Relaxed crystal structures

Ag3HfF7 (Cm), relaxed in r2SCAN+rVV10:
{"group": "Cm", "cell": {"a": 7.691, "b": 7.427, "c": 6.166, "beta": 119.34}, "sites": [["Ag", "2a", 0, 0, 0], ["Ag", "4b", -0.0023, 0.2128, 0.5987], ["Hf", "2a", 0.5455, 0, 0.1027], ["F", "2a", 0.3433, 0, 0.2251], ["F", "2a", 0.6141, 0, 0.818], ["F", "2a", 0.8552, 0, 0.2675], ["F", "4b", 0.1362, 0.2797, 0.3258], ["F", "4b", 0.3488, 0.1888, 0.8605]]}

Cs2HfI4Cl2 (I4/mmm), relaxed in r2SCAN+rVV10:
{"group": "I4/mmm", "cell": {"a": 8.151, "c": 10.718}, "sites": [["Cs", "4d", 0, 0.5, 0.25], ["Hf", "2a", 0, 0, 0], ["I", "8h", 0.2486, 0.2486, 0], ["Cl", "4e", 0, 0, 0.226]]}

Cs3HfIBr6 (P4/mbm), relaxed in r2SCAN+rVV10:
{"group": "P4/mbm", "cell": {"a": 10.64, "c": 7.635}, "sites": [["Cs", "2a", 0, 0, 0], ["Cs", "4h", 0.1725, 0.6725, 0.5], ["Hf", "2d", 0, 0.5, 0], ["I", "2b", 0, 0, 0.5], ["Br", "4g", 0.1727, 0.6727, 0], ["Br", "8k", 0.3787, 0.8787, 0.2442]]}

CsInHfBr6 (F-43m), relaxed in r2SCAN+rVV10:
{"group": "F-43m", "cell": {"a": 10.581}, "sites": [["Cs", "4c", 0.25, 0.25, 0.25], ["In", "4d", 0.75, 0.75, 0.75], ["Hf", "4a", 0, 0, 0], ["Br", "24f", 0.2462, 0, 0]]}

Cs2HfSBr4 (P4/mmm), relaxed in r2SCAN+rVV10:
{"group": "P4/mmm", "cell": {"a": 7.701, "c": 4.927}, "sites": [["Cs", "2e", 0, 0.5, 0.5], ["Hf", "1a", 0, 0, 0], ["S", "1b", 0, 0, 0.5], ["Br", "4j", 0.2444, 0.2444, 0]]}

Rb2HfSI4 (P4/mmm), relaxed in r2SCAN+rVV10:
{"group": "P4/mmm", "cell": {"a": 8.186, "c": 4.853}, "sites": [["Rb", "2e", 0, 0.5, 0.5], ["Hf", "1a", 0, 0, 0], ["S", "1b", 0, 0, 0.5], ["I", "4j", 0.2506, 0.2506, 0]]}

Cs2HfI4Cl2 (C2/m), relaxed in r2SCAN+rVV10:
{"group": "C2/m", "cell": {"a": 10.547, "b": 11.639, "c": 7.842, "beta": 132.5}, "sites": [["Cs", "4g", 0, 0.2222, 0], ["Hf", "2c", 0, 0, 0.5], ["I", "4h", 0, 0.2465, 0.5], ["I", "4i", 0.2831, 0, 0.9909], ["Cl", "4i", 0.1985, 0, 0.4416]]}

Cs2HfI4Br2 (C2/m), relaxed in r2SCAN+rVV10:
{"group": "C2/m", "cell": {"a": 10.912, "b": 11.593, "c": 7.952, "beta": 133.47}, "sites": [["Cs", "4g", 0, 0.2367, 0], ["Hf", "2c", 0, 0, 0.5], ["I", "4h", 0, 0.2466, 0.5], ["I", "4i", 0.2673, 0, 0.9937], ["Br", "4i", 0.2199, 0, 0.4663]]}

Cs2HfI4Br2 (Imm2), relaxed in r2SCAN+rVV10:
{"group": "Imm2", "cell": {"a": 8.047, "b": 11.435, "c": 7.971}, "sites": [["Cs", "4d", 0, 0.2506, 0.5], ["Hf", "2a", 0, 0, 0.009], ["Br", "4c", 0.2312, 0, 0.2358], ["I", "4c", 0.247, 0, 0.7521], ["I", "4d", 0, 0.2493, -0.0011]]}

Cs2HfI4Br2 (P42/mnm), relaxed in r2SCAN+rVV10:
{"group": "P4_2/mnm", "cell": {"a": 7.957, "c": 11.541}, "sites": [["Cs", "4d", 0, 0.5, 0.25], ["Hf", "2a", 0, 0, 0], ["I", "4e", 0, 0, 0.2473], ["I", "4f", 0.2526, 0.2526, 0], ["Br", "4g", 0.2312, 0.7688, 0]]}
